Relaxed surfaces of YZrN2 (R-3m)

Miller indices refer to the conventional cell with roughly a = 3.3 Å, c = 16.6 Å. A slab's termination, or an adsorbate's site, needn't be the most stable one. Unless it was free, the lattice is the bulk crystal's, which may come from another functional.

A (10-14) slab with O added as an adsorbate (16 N, 1 O, 8 Y and 8 Zr atoms), relaxed in r2SCAN with the first 16 atoms held:
33
Lattice="6.6514 0 0 0 6.7006 0 0 0 22.5007" pbc="T T F"
Y 1.663 1.736 6.47
Y 4.989 1.736 6.47
N 0 3.539 6.463
N 3.326 3.539 6.463
N 0 6.67 6.514
N 3.326 6.67 6.514
Zr 1.663 5.108 6.628
Zr 4.989 5.108 6.628
N 1.663 5.145 8.707
N 4.989 5.145 8.707
N 1.663 1.661 8.781
N 4.989 1.661 8.781
Zr 0 0.094 8.871
Zr 3.326 0.094 8.871
Y 0 3.362 8.861
Y 3.326 3.362 8.861
N 0.003 0.108 11.2
N 3.322 0.108 11.2
Zr 1.662 1.637 11.185
Zr 4.988 1.632 11.201
Y 1.663 5.108 11.167
Y 4.988 5.123 11.212
N 3.347 3.301 11.269
N 6.629 3.301 11.27
N 1.662 1.87 13.312
Zr 0.01 3.339 13.369
Zr 3.315 3.339 13.369
N 1.662 4.773 13.412
N 4.988 1.766 13.483
N 4.988 4.87 13.581
Y 0.11 6.694 13.931
Y 3.216 6.694 13.93
O 1.663 0.048 15.297

A (10-14) slab with O added as an adsorbate (16 N, 1 O, 8 Y and 8 Zr atoms), relaxed in r2SCAN with the first 16 atoms held:
33
Lattice="6.6514 0 0 0 6.7006 0 0 0 22.5007" pbc="T T F"
Y 1.663 1.736 6.47
Y 4.989 1.736 6.47
N 0 3.539 6.463
N 3.326 3.539 6.463
N 0 6.67 6.514
N 3.326 6.67 6.514
Zr 1.663 5.108 6.628
Zr 4.989 5.108 6.628
N 1.663 5.145 8.707
N 4.989 5.145 8.707
N 1.663 1.661 8.781
N 4.989 1.661 8.781
Zr 0 0.094 8.871
Zr 3.326 0.094 8.871
Y 0 3.362 8.861
Y 3.326 3.362 8.861
N 0 0.136 11.246
N 3.326 0.094 11.175
Zr 1.625 1.686 11.187
Zr 5.026 1.686 11.187
Y 1.62 5.088 11.199
Y 5.031 5.088 11.199
N 0 3.291 11.279
N 3.326 3.332 11.267
N 1.818 1.761 13.31
N 4.833 1.761 13.31
Zr 3.326 3.33 13.363
Y 3.326 6.694 13.53
N 1.659 4.929 13.593
N 4.992 4.93 13.593
Zr 0 3.352 13.721
Y 0 0.23 13.852
O -0.001 2.062 15.151

A (10-14) slab (16 N, 8 Y and 8 Zr atoms), relaxed in r2SCAN with the first 16 atoms held:
32
Lattice="6.6514 0 0 0 6.7006 0 0 0 22.5007" pbc="T T F"
Y 1.663 1.736 6.47
Y 4.989 1.736 6.47
N 0 3.539 6.463
N 3.326 3.539 6.463
N 0 6.67 6.514
N 3.326 6.67 6.514
Zr 1.663 5.108 6.628
Zr 4.989 5.108 6.628
N 1.663 5.145 8.707
N 4.989 5.145 8.707
N 1.663 1.661 8.781
N 4.989 1.661 8.781
Zr 0 0.094 8.871
Zr 3.326 0.094 8.871
Y 0 3.362 8.861
Y 3.326 3.362 8.861
Zr 1.662 1.656 11.133
Zr 4.989 1.657 11.133
Y 1.663 5.086 11.142
Y 4.989 5.086 11.142
N 0 0.089 11.224
N 3.326 0.089 11.223
N 0 3.303 11.294
N 3.326 3.304 11.293
Zr 0 3.342 13.373
Zr 3.326 3.342 13.372
Y 0 0.011 13.532
Y 3.326 0.012 13.53
N 1.662 1.778 13.484
N 4.989 1.778 13.484
N 1.662 4.911 13.54
N 4.989 4.912 13.54

A (10-14) slab with N added as an adsorbate (17 N, 8 Y and 8 Zr atoms), relaxed in r2SCAN with the first 16 atoms held:
33
Lattice="6.6514 0 0 0 6.7006 0 0 0 22.5007" pbc="T T F"
Y 1.663 1.736 6.47
Y 4.989 1.736 6.47
N 0 3.539 6.463
N 3.326 3.539 6.463
N 0 6.67 6.514
N 3.326 6.67 6.514
Zr 1.663 5.108 6.628
Zr 4.989 5.108 6.628
N 1.663 5.145 8.707
N 4.989 5.145 8.707
N 1.663 1.661 8.781
N 4.989 1.661 8.781
Zr 0 0.094 8.871
Zr 3.326 0.094 8.871
Y 0 3.362 8.861
Y 3.326 3.362 8.861
Zr 4.989 1.669 11.14
N 3.328 0.108 11.222
N 6.649 0.108 11.222
Zr 1.663 1.695 11.181
Y 1.663 5.098 11.16
Y 4.989 5.088 11.156
N 3.332 3.318 11.298
N 6.646 3.318 11.298
N 1.663 1.751 13.203
N 4.989 1.799 13.487
Zr 0.005 3.355 13.471
Zr 3.321 3.355 13.471
N 1.663 4.95 13.532
Y 0.007 0.035 13.609
Y 3.319 0.035 13.609
N 4.989 4.923 13.568
N 1.663 1.943 14.578

A (10-14) slab with O added as an adsorbate (16 N, 1 O, 8 Y and 8 Zr atoms), relaxed in RPBE with the first 16 atoms held:
33
Lattice="6.7047 0 0 0 6.7535 0 0 0 22.5577" pbc="T T F"
Y 1.676 1.748 6.477
Y 5.028 1.748 6.477
N 0 3.566 6.455
N 3.352 3.566 6.455
N 0 6.721 6.505
N 3.352 6.721 6.505
Zr 1.676 5.147 6.636
Zr 5.028 5.147 6.636
N 1.676 5.185 8.728
N 5.028 5.185 8.728
N 1.676 1.671 8.805
N 5.028 1.671 8.805
Zr 0 0.093 8.886
Zr 3.352 0.093 8.886
Y 0 3.387 8.878
Y 3.352 3.387 8.878
N 3.352 0.092 11.211
Zr 1.636 1.699 11.228
Zr 5.069 1.699 11.228
Y 1.633 5.125 11.238
Y 5.072 5.125 11.238
N 0 0.137 11.281
N 0 3.319 11.316
N 3.352 3.355 11.306
N 1.837 1.767 13.37
N 4.868 1.767 13.37
Zr 3.352 3.346 13.411
Y 3.352 6.738 13.578
N 1.672 4.966 13.662
N 5.033 4.966 13.662
Zr 0 3.4 13.785
Y 0 0.257 13.917
O 0 2.109 15.234

A (10-14) slab with O added as an adsorbate (16 N, 1 O, 8 Y and 8 Zr atoms), relaxed in RPBE with the first 16 atoms held:
33
Lattice="6.7047 0 0 0 6.7535 0 0 0 22.5577" pbc="T T F"
Y 1.676 1.748 6.477
Y 5.028 1.748 6.477
N 0 3.566 6.455
N 3.352 3.566 6.455
N 0 6.721 6.505
N 3.352 6.721 6.505
Zr 1.676 5.147 6.636
Zr 5.028 5.147 6.636
N 1.676 5.185 8.728
N 5.028 5.185 8.728
N 1.676 1.671 8.805
N 5.028 1.671 8.805
Zr 0 0.093 8.886
Zr 3.352 0.093 8.886
Y 0 3.387 8.878
Y 3.352 3.387 8.878
N 0.001 0.109 11.233
N 3.351 0.109 11.233
Zr 1.676 1.646 11.228
Zr 5.029 1.644 11.241
Y 1.676 5.15 11.209
N 3.374 3.326 11.308
N 6.684 3.326 11.308
Y 5.029 5.166 11.253
N 1.676 1.879 13.377
Zr 0.009 3.363 13.416
Zr 3.344 3.363 13.416
N 1.676 4.81 13.478
N 5.028 1.778 13.55
N 5.029 4.901 13.652
Y 0.115 6.743 14.009
Y 3.235 6.743 14.009
O 1.675 0.044 15.397

A (10-14) slab with O added as an adsorbate (16 N, 1 O, 8 Y and 8 Zr atoms), relaxed in RPBE with the first 16 atoms held:
33
Lattice="6.7047 0 0 0 6.7535 0 0 0 22.5577" pbc="T T F"
Y 1.676 1.748 6.477
Y 5.028 1.748 6.477
N 0 3.566 6.455
N 3.352 3.566 6.455
N 0 6.721 6.505
N 3.352 6.721 6.505
Zr 1.676 5.147 6.636
Zr 5.028 5.147 6.636
N 1.676 5.185 8.728
N 5.028 5.185 8.728
N 1.676 1.671 8.805
N 5.028 1.671 8.805
Zr 0 0.093 8.886
Zr 3.352 0.093 8.886
Y 0 3.387 8.878
Y 3.352 3.387 8.878
N 3.352 0.116 11.228
N 0 3.296 11.203
Y 1.644 5.108 11.237
Y 5.061 5.108 11.237
N 0 0.123 11.304
Zr 1.636 1.719 11.251
Zr 5.068 1.719 11.251
N 3.352 3.349 11.342
N 1.733 1.787 13.471
N 4.972 1.787 13.471
Zr 3.352 3.398 13.455
Y 3.352 0.017 13.642
N 1.72 5.018 13.612
N 4.985 5.019 13.612
Y 0 0.075 13.683
Zr 0 3.412 13.99
O 0 3.062 15.755

A (10-14) slab (16 N, 8 Y and 8 Zr atoms), relaxed in RPBE with the first 16 atoms held:
32
Lattice="6.7047 0 0 0 6.7535 0 0 0 22.5577" pbc="T T F"
Y 1.676 1.748 6.477
Y 5.028 1.748 6.477
N 0 3.566 6.455
N 3.352 3.566 6.455
N 0 6.721 6.505
N 3.352 6.721 6.505
Zr 1.676 5.147 6.636
Zr 5.028 5.147 6.636
N 1.676 5.185 8.728
N 5.028 5.185 8.728
N 1.676 1.671 8.805
N 5.028 1.671 8.805
Zr 0 0.093 8.886
Zr 3.352 0.093 8.886
Y 0 3.387 8.878
Y 3.352 3.387 8.878
Zr 1.676 1.67 11.173
Zr 5.029 1.67 11.173
Y 1.676 5.127 11.18
Y 5.029 5.127 11.18
N 0 0.092 11.256
N 3.352 0.092 11.255
N 0 3.329 11.329
N 3.352 3.33 11.328
Zr 0 3.368 13.421
Zr 3.352 3.369 13.42
N 1.676 1.792 13.549
N 5.029 1.792 13.549
Y 0 0.013 13.582
Y 3.352 0.015 13.581
N 1.676 4.949 13.604
N 5.029 4.949 13.604

A (10-14) slab with H added as an adsorbate (1 H, 16 N, 8 Y and 8 Zr atoms), relaxed in RPBE with the first 16 atoms held:
33
Lattice="6.7047 0 0 0 6.7535 0 0 0 22.5577" pbc="T T F"
Y 1.676 1.748 6.477
Y 5.028 1.748 6.477
N 0 3.566 6.455
N 3.352 3.566 6.455
N 0 6.721 6.505
N 3.352 6.721 6.505
Zr 1.676 5.147 6.636
Zr 5.028 5.147 6.636
N 1.676 5.185 8.728
N 5.028 5.185 8.728
N 1.676 1.671 8.805
N 5.028 1.671 8.805
Zr 0 0.093 8.886
Zr 3.352 0.093 8.886
Y 0 3.387 8.878
Y 3.352 3.387 8.878
Zr 5.028 1.647 11.198
Zr 1.676 1.658 11.201
Y 1.676 5.143 11.191
Y 5.028 5.154 11.213
N 0 0.102 11.282
N 3.353 0.102 11.282
N 3.359 3.33 11.313
N 6.696 3.33 11.313
N 1.676 1.855 13.421
Zr 0.009 3.367 13.405
Zr 3.34 3.368 13.405
N 1.674 4.864 13.507
N 5.028 1.772 13.561
N 5.028 4.954 13.625
Y 0.061 0.004 13.78
Y 3.295 0.005 13.78
H 1.681 0.051 15.373

A (10-14) slab with H added as an adsorbate (1 H, 16 N, 8 Y and 8 Zr atoms), relaxed in RPBE with the first 16 atoms held:
33
Lattice="6.7047 0 0 0 6.7535 0 0 0 22.5577" pbc="T T F"
Y 1.676 1.748 6.477
Y 5.028 1.748 6.477
N 0 3.566 6.455
N 3.352 3.566 6.455
N 0 6.721 6.505
N 3.352 6.721 6.505
Zr 1.676 5.147 6.636
Zr 5.028 5.147 6.636
N 1.676 5.185 8.728
N 5.028 5.185 8.728
N 1.676 1.671 8.805
N 5.028 1.671 8.805
Zr 0 0.093 8.886
Zr 3.352 0.093 8.886
Y 0 3.387 8.878
Y 3.352 3.387 8.878
N 3.352 0.102 11.236
Zr 1.654 1.701 11.214
Zr 5.051 1.702 11.214
Y 1.654 5.122 11.2
Y 5.051 5.122 11.2
N 0 0.118 11.285
N 0 3.322 11.318
N 3.352 3.34 11.33
Zr 3.352 3.345 13.425
N 1.741 1.785 13.46
N 4.964 1.785 13.46
Y 3.352 0.007 13.577
Zr 0 3.457 13.643
N 1.656 4.973 13.617
N 5.049 4.972 13.617
Y 0 0.105 13.66
H 0 2.706 15.472

A (10-14) slab with N added as an adsorbate (17 N, 8 Y and 8 Zr atoms), relaxed in RPBE with the first 16 atoms held:
33
Lattice="6.7047 0 0 0 6.7535 0 0 0 22.5577" pbc="T T F"
Y 1.676 1.748 6.477
Y 5.028 1.748 6.477
N 0 3.566 6.455
N 3.352 3.566 6.455
N 0 6.721 6.505
N 3.352 6.721 6.505
Zr 1.676 5.147 6.636
Zr 5.028 5.147 6.636
N 1.676 5.185 8.728
N 5.028 5.185 8.728
N 1.676 1.671 8.805
N 5.028 1.671 8.805
Zr 0 0.093 8.886
Zr 3.352 0.093 8.886
Y 0 3.387 8.878
Y 3.352 3.387 8.878
Zr 1.676 1.712 11.235
Zr 5.028 1.682 11.178
Y 1.676 5.139 11.196
Y 5.028 5.127 11.189
N 3.356 0.109 11.255
N 6.701 0.109 11.255
N 3.359 3.344 11.335
N 6.698 3.344 11.335
N 1.676 1.766 13.272
Zr 3.354 3.387 13.517
Zr 6.703 3.387 13.517
N 5.028 1.816 13.553
N 1.676 4.992 13.596
N 5.028 4.962 13.63
Y 0.001 0.028 13.654
Y 3.352 0.028 13.654
N 1.676 1.97 14.65

A (10-14) slab with OH added as an adsorbate (1 H, 16 N, 1 O, 8 Y and 8 Zr atoms), relaxed in RPBE with the first 16 atoms held:
34
Lattice="6.7047 0 0 0 6.7535 0 0 0 22.5577" pbc="T T F"
Y 1.676 1.748 6.477
Y 5.028 1.748 6.477
N 0 3.566 6.455
N 3.352 3.566 6.455
N 0 6.721 6.505
N 3.352 6.721 6.505
Zr 1.676 5.147 6.636
Zr 5.028 5.147 6.636
N 1.676 5.185 8.728
N 5.028 5.185 8.728
N 1.676 1.671 8.805
N 5.028 1.671 8.805
Zr 0 0.093 8.886
Zr 3.352 0.093 8.886
Y 0 3.387 8.878
Y 3.352 3.387 8.878
Zr 5.028 1.645 11.195
Zr 1.676 1.653 11.193
Y 1.676 5.147 11.193
Y 5.028 5.157 11.215
N 3.354 0.101 11.281
N 6.703 0.101 11.281
N 3.361 3.33 11.311
N 6.696 3.33 11.311
N 1.676 1.853 13.412
Zr 0.013 3.364 13.399
Zr 3.339 3.364 13.399
N 1.676 4.839 13.508
N 5.028 1.766 13.563
N 5.028 4.961 13.634
Y 0.058 0.014 13.8
Y 3.294 0.014 13.8
O 1.676 0.093 15.537
H 1.676 6.041 16.08

A (10-14) slab with OH added as an adsorbate (1 H, 16 N, 1 O, 8 Y and 8 Zr atoms), relaxed in RPBE with the first 16 atoms held:
34
Lattice="6.7047 0 0 0 6.7535 0 0 0 22.5577" pbc="T T F"
Y 1.676 1.748 6.477
Y 5.028 1.748 6.477
N 0 3.566 6.455
N 3.352 3.566 6.455
N 0 6.721 6.505
N 3.352 6.721 6.505
Zr 1.676 5.147 6.636
Zr 5.028 5.147 6.636
N 1.676 5.185 8.728
N 5.028 5.185 8.728
N 1.676 1.671 8.805
N 5.028 1.671 8.805
Zr 0 0.093 8.886
Zr 3.352 0.093 8.886
Y 0 3.387 8.878
Y 3.352 3.387 8.878
N 0 0.106 11.221
Zr 1.663 1.654 11.199
Zr 5.042 1.654 11.2
Y 1.661 5.143 11.205
Y 5.043 5.143 11.205
N 3.353 0.093 11.274
N 0 3.324 11.332
N 3.352 3.329 11.322
Zr 0 3.343 13.427
Zr 3.351 3.379 13.417
N 1.684 1.793 13.501
N 5.019 1.794 13.5
Y 3.353 0.017 13.617
N 1.692 4.916 13.58
N 5.012 4.916 13.579
Y 0 6.733 13.976
O 6.69 0.084 16.041
H 6.673 0.119 17.002

A (10-14) slab with N4Zr2 beyond the crystal's formula (20 N, 8 Y and 10 Zr atoms), relaxed in r2SCAN:
38
Lattice="3.3257 0 0 0 13.4013 0 0 0 24.8609" pbc="T T F"
Y 1.663 1.795 7.677
N 0 3.475 7.737
N 0 0.165 7.841
N 0 10.667 7.765
Zr 1.663 11.843 7.789
Zr 1.663 5.154 7.86
N 0 6.39 7.967
Y 0 10.018 9.876
N 1.663 5.157 10.021
Zr 0 6.81 9.984
N 1.663 11.874 9.983
Zr 0 0.089 10.057
N 1.663 1.653 10.082
Y 0 3.381 10.094
N 1.663 8.319 10.237
N 0 0.107 12.385
Zr 1.663 1.694 12.445
Y 1.663 5.05 12.43
N 0 6.801 12.372
Zr 1.663 8.406 12.416
Y 1.663 11.751 12.43
N 0 3.299 12.489
N 0 9.993 12.476
N 1.663 1.781 14.624
N 1.663 4.943 14.84
Y 0 6.719 14.767
N 1.663 8.447 14.779
Zr 0 10.011 14.804
Zr 0 3.29 14.877
N 1.663 11.627 14.878
Y 0 0.082 14.985
N 0 3.71 16.894
Zr 1.663 4.946 17.001
N 0 9.935 17.02
N 0 6.625 17.124
Zr 1.663 11.658 17.072
N 0 12.834 17.096
Y 1.663 8.305 17.184

A (10-14) slab with YZr beyond the crystal's formula (18 N, 10 Y and 10 Zr atoms), relaxed in r2SCAN:
38
Lattice="3.3257 0 0 0 13.4013 0 0 0 24.8609" pbc="T T F"
Y 1.663 1.575 7.65
Y 1.663 8.481 7.743
N 0 10.214 7.724
N 0 13.342 7.746
N 0 6.66 7.768
Zr 1.663 5.26 7.856
Zr 1.663 11.759 7.887
N 1.663 5.183 10.008
N 1.663 11.83 10.008
Zr 0 0.089 10.071
N 1.663 1.623 10.072
Y 0 3.37 10.08
Zr 0 6.765 10.119
N 1.663 8.362 10.115
Y 0 10.056 10.128
N 0 0.101 12.357
Zr 1.663 1.698 12.393
Y 1.663 5.05 12.43
N 0 6.805 12.409
Y 1.663 11.751 12.43
N 0 3.295 12.452
Zr 1.663 8.402 12.468
N 0 9.999 12.504
Y 0 0.044 14.733
N 1.663 1.738 14.746
Zr 0 3.335 14.742
Y 0 6.73 14.781
N 1.663 8.477 14.789
Zr 0 10.011 14.79
N 1.663 4.917 14.853
N 1.663 11.672 14.853
Zr 1.663 4.84 17.005
Zr 1.663 11.743 16.974
Y 1.663 1.618 17.118
N 0 3.44 17.093
N 0 10.159 17.115
N 0 13.288 17.137
Y 1.663 8.525 17.211
